Relaxed crystal structures

RhAs4 (R-3m), relaxed in r2SCAN+rVV10:
{"group": "R-3m", "cell": {"a": 3.583, "c": 25.316}, "sites": [["Rh", "3a", 0, 0, 0], ["As", "6c", 0, 0, 0.194], ["As", "6c", 0, 0, 0.3875]]}

RhAs4 (P21/c), relaxed in r2SCAN+rVV10:
{"group": "P2_1/c", "cell": {"a": 5.172, "b": 5.137, "c": 7.238, "beta": 78.77}, "sites": [["Rh", "2a", 0, 0, 0], ["As", "4e", 0.2093, 0.1839, 0.2527], ["As", "4e", 0.3659, 0.669, 0.9279]]}

RhAs4 (I222), relaxed in r2SCAN+rVV10:
{"group": "I222", "cell": {"a": 8.474, "b": 8.506, "c": 45.382}, "sites": [["Rh", "8k", 0.25, 0.25, 0.0466], ["Rh", "8k", 0.2499, 0.7499, 0.0467], ["Rh", "8k", 0.2497, 0.2509, 0.1394], ["Rh", "8k", 0.2501, 0.7525, 0.1401], ["As", "8k", 0.3482, 0.1455, -0.0001], ["As", "8k", -0.0001, 0.3487, 0.0272], ["As", "8k", 0.3541, 0.5, 0.0284], ["As", "8k", 0.1459, 0.0001, 0.0648], ["As", "8k", 0.5001, 0.1512, 0.066], ["As", "8k", 0.151, 0.3554, 0.0931], ["As", "8k", 0.152, 0.6463, 0.0934], ["As", "8k", 0.5016, 0.1507, 0.1204], ["As", "8k", 0.1456, 0.0006, 0.1215], ["As", "8k", 0.3549, 0.5009, 0.1567], ["As", "8k", 0.0008, 0.3489, 0.1599], ["As", "8k", 0.3593, 0.1398, 0.184], ["As", "8k", 0.3424, 0.8516, 0.189], ["As", "8k", 0.9855, 0.3494, 0.2148], ["As", "8k", 0.3563, 0.5249, 0.2125], ["As", "8k", 0.2571, 0.2707, 0.229]]}

RhAs4 (C2/c), relaxed in r2SCAN+rVV10:
{"group": "C2/c", "cell": {"a": 5.7, "b": 11.399, "c": 6.632, "beta": 112.52}, "sites": [["Rh", "4e", 0, 0.9139, 0.25], ["As", "8f", 0.2448, 0.4359, 0.8438], ["As", "8f", 0.2705, 0.7632, 0.1897]]}

RhAs4 (P1), relaxed in r2SCAN+rVV10:
{"group": "P1", "cell": {"a": 8.512, "b": 7.376, "c": 31.629, "alpha": 85.6, "beta": 83, "gamma": 54.63}, "sites": [["Rh", "1a", 0, 0.5, 0], ["Rh", "1a", 0.4953, 0.5033, 0.0015], ["Rh", "1a", 0.2064, -0.0037, 0.0953], ["Rh", "1a", 0.706, -0.0039, 0.0955], ["Rh", "1a", 0.4155, 0.4923, 0.1908], ["Rh", "1a", 0.9154, 0.4925, 0.1906], ["Rh", "1a", 0.6244, -0.0114, 0.2859], ["Rh", "1a", 0.1244, -0.0114, 0.2859], ["Rh", "1a", 0.8331, 0.4848, 0.381], ["Rh", "1a", 0.3331, 0.4848, 0.381], ["Rh", "1a", 0.0419, -0.0188, 0.4762], ["Rh", "1a", 0.5419, -0.019, 0.4763], ["Rh", "1a", 0.2497, 0.4774, 0.5714], ["Rh", "1a", 0.7505, 0.4772, 0.5713], ["Rh", "1a", 0.4597, -0.0223, 0.6663], ["Rh", "1a", 0.9607, -0.0285, 0.6679], ["As", "1a", 0.4333, 0.8496, 0.9712], ["As", "1a", 0.7289, 0.8455, 0.9756], ["As", "1a", 0.2604, 0.146, 0.0273], ["As", "1a", 0.559, 0.1501, 0.0283], ["As", "1a", 0.7345, 0.4926, 0.0395], ["As", "1a", 0.2876, 0.65, 0.0673], ["As", "1a", 0.9983, 0.6492, 0.0665], ["As", "1a", 0.8553, 0.1985, 0.0946], ["As", "1a", 0.5572, 0.7941, 0.0968], ["As", "1a", 0.4154, 0.3426, 0.1245], ["As", "1a", 0.1246, 0.343, 0.1241], ["As", "1a", 0.679, 0.5, 0.1523], ["As", "1a", 0.8493, 0.8471, 0.1629], ["As", "1a", 0.152, 0.8476, 0.1629], ["As", "1a", 0.6794, 0.1371, 0.2183], ["As", "1a", 0.9818, 0.1376, 0.2183], ["As", "1a", 0.1517, 0.485, 0.2292], ["As", "1a", 0.7063, 0.6419, 0.257], ["As", "1a", 0.4155, 0.6417, 0.257], ["As", "1a", 0.2736, 0.1907, 0.2847], ["As", "1a", 0.975, 0.7865, 0.287], ["As", "1a", 0.8332, 0.3355, 0.3147], ["As", "1a", 0.5425, 0.3352, 0.3147], ["As", "1a", 0.0968, 0.4922, 0.3425], ["As", "1a", 0.2669, 0.8396, 0.3534], ["As", "1a", 0.5695, 0.8398, 0.3533], ["As", "1a", 0.0967, 0.1298, 0.4087], ["As", "1a", 0.3994, 0.13, 0.4087], ["As", "1a", 0.5694, 0.4774, 0.4195], ["As", "1a", 0.1238, 0.6344, 0.4474], ["As", "1a", 0.8329, 0.6343, 0.4474], ["As", "1a", 0.6912, 0.1831, 0.475], ["As", "1a", 0.3926, 0.7787, 0.4774], ["As", "1a", 0.2509, 0.3279, 0.5051], ["As", "1a", 0.96, 0.328, 0.505], ["As", "1a", 0.5142, 0.484, 0.5328], ["As", "1a", 0.6834, 0.8334, 0.544], ["As", "1a", 0.9866, 0.832, 0.5436], ["As", "1a", 0.5146, 0.125, 0.5997], ["As", "1a", 0.8196, 0.1198, 0.5992], ["As", "1a", 0.9868, 0.4693, 0.6096], ["As", "1a", 0.5365, 0.6338, 0.6366], ["As", "1a", 0.2496, 0.6237, 0.6384], ["As", "1a", 0.107, 0.1727, 0.6649], ["As", "1a", 0.8117, 0.7665, 0.6683], ["As", "1a", 0.6605, 0.3184, 0.6906], ["As", "1a", 0.3647, 0.329, 0.6979], ["As", "1a", 0.948, 0.4649, 0.7228], ["As", "1a", 0.1199, 0.8002, 0.7375], ["As", "1a", 0.3882, 0.8485, 0.7336], ["As", "1a", 0.6651, 0.4725, 0.7551], ["As", "1a", 0.1292, 0.4205, 0.8082], ["As", "1a", 0.9874, 0.0167, 0.806], ["As", "1a", 0.2719, 0.0202, 0.8069], ["As", "1a", 0.3963, 0.3985, 0.8375], ["As", "1a", 0.917, 0.562, 0.8752], ["As", "1a", 0.6589, 0.5143, 0.8663], ["As", "1a", 0.3981, 0.2421, 0.9101], ["As", "1a", 0.1513, 0.7568, 0.8743], ["As", "1a", 0.7501, 0.0243, 0.9094], ["As", "1a", 0.3631, 0.8868, 0.8875], ["As", "1a", 0.0302, 0.2963, 0.9365], ["As", "1a", 0.7161, 0.3454, 0.9385], ["As", "1a", 0.2354, 0.5664, 0.9599]]}

Rh3As13 (R-3), no spin, relaxed in r2SCAN+rVV10:
{"group": "R-3", "cell": {"a": 12.322, "c": 7.286}, "sites": [["Rh", "9d", 0.5, 0, 0.5], ["As", "3b", 0, 0, 0.5], ["As", "18f", 0.0205, 0.198, 0.3293], ["As", "18f", 0.0594, 0.6017, 0.8027]]}

RhAs4 (C2/m), relaxed in r2SCAN+rVV10:
{"group": "C2/m", "cell": {"a": 8.509, "b": 45.622, "c": 8.467, "beta": 89.67}, "sites": [["Rh", "8j", 0.25, 0.0463, 0.2501], ["Rh", "8j", 0.75, 0.0464, 0.2498], ["Rh", "8j", 0.2511, 0.1387, 0.2497], ["Rh", "8j", 0.7527, 0.1394, 0.2498], ["As", "4i", 0.1454, 0, 0.3482], ["As", "4i", 0.8546, 0, 0.348], ["As", "8j", 0.3488, 0.0271, -0.0003], ["As", "8j", 0.4997, 0.0282, 0.354], ["As", "8j", 0.0005, 0.0645, 0.1459], ["As", "8j", 0.151, 0.0656, 0.5004], ["As", "8j", 0.3556, 0.0926, 0.1509], ["As", "8j", 0.6465, 0.093, 0.1519], ["As", "8j", 0.1506, 0.1198, 0.502], ["As", "8j", 0.0011, 0.1209, 0.1455], ["As", "8j", 0.5007, 0.1557, 0.3548], ["As", "8j", 0.3488, 0.1595, 0.0009], ["As", "8j", 0.14, 0.183, 0.3603], ["As", "8j", 0.8521, 0.1879, 0.3415], ["As", "8j", 0.3484, 0.2142, 0.9884], ["As", "8j", 0.5255, 0.211, 0.3568], ["As", "8j", 0.2716, 0.2279, 0.2626]]}

RhAs4 (Ia-3d), relaxed in r2SCAN+rVV10:
{"group": "Ia-3d", "cell": {"a": 13.481}, "sites": [["Rh", "24c", 0.125, 0, 0.25], ["As", "96h", 0.0168, 0.4366, 0.1449]]}

RuAs4 (P21/c), no spin, relaxed in r2SCAN+rVV10:
{"group": "P2_1/c", "cell": {"a": 5.034, "b": 5.031, "c": 7.487, "beta": 80.22}, "sites": [["Ru", "2a", 0, 0, 0], ["As", "4e", 0.2001, 0.193, 0.2521], ["As", "4e", 0.37, 0.6621, 0.9153]]}

RuAs4 (I222), no spin, relaxed in r2SCAN+rVV10:
{"group": "I222", "cell": {"a": 8.541, "b": 8.507, "c": 44.977}, "sites": [["Ru", "8k", 0.2497, 0.2509, 0.0476], ["Ru", "8k", 0.2495, 0.7485, 0.0478], ["Ru", "8k", 0.248, 0.2478, 0.1427], ["Ru", "8k", 0.2503, 0.753, 0.1433], ["As", "8k", 0.3505, 0.1469, -0.0001], ["As", "8k", 0, 0.351, 0.0276], ["As", "8k", 0.3559, 0.4998, 0.0398], ["As", "8k", 0.145, 0, 0.0677], ["As", "8k", 0.5002, 0.1503, 0.0668], ["As", "8k", 0.1495, 0.3518, 0.0954], ["As", "8k", 0.1492, 0.6489, 0.0955], ["As", "8k", 0.4997, 0.1528, 0.1221], ["As", "8k", 0.1443, -0.0004, 0.1236], ["As", "8k", 0.3543, 0.4999, 0.1574], ["As", "8k", 0.0028, 0.3501, 0.1614], ["As", "8k", 0.3514, 0.1459, 0.188], ["As", "8k", 0.355, 0.8497, 0.1895], ["As", "8k", 0.9893, 0.3553, 0.2172], ["As", "8k", 0.3614, 0.5318, 0.2136], ["As", "8k", 0.2553, 0.2854, 0.2343]]}

RhAs4 (P21/m), relaxed in r2SCAN+rVV10:
{"group": "P2_1/m", "cell": {"a": 4.943, "b": 3.805, "c": 20.76, "beta": 95.13}, "sites": [["Rh", "2e", 0.06, 0.25, 0.2345], ["Rh", "2e", 0.3894, 0.25, 0.6209], ["As", "2e", 0.1606, 0.25, 0.5121], ["As", "2e", 0.2237, 0.25, 0.127], ["As", "2e", 0.2443, 0.25, 0.7925], ["As", "2e", 0.3288, 0.25, 0.4057], ["As", "2e", 0.4782, 0.25, 0.9004], ["As", "2e", 0.6363, 0.25, 0.7287], ["As", "2e", 0.8891, 0.25, 0.0278], ["As", "2e", 0.8889, 0.25, 0.3422]]}
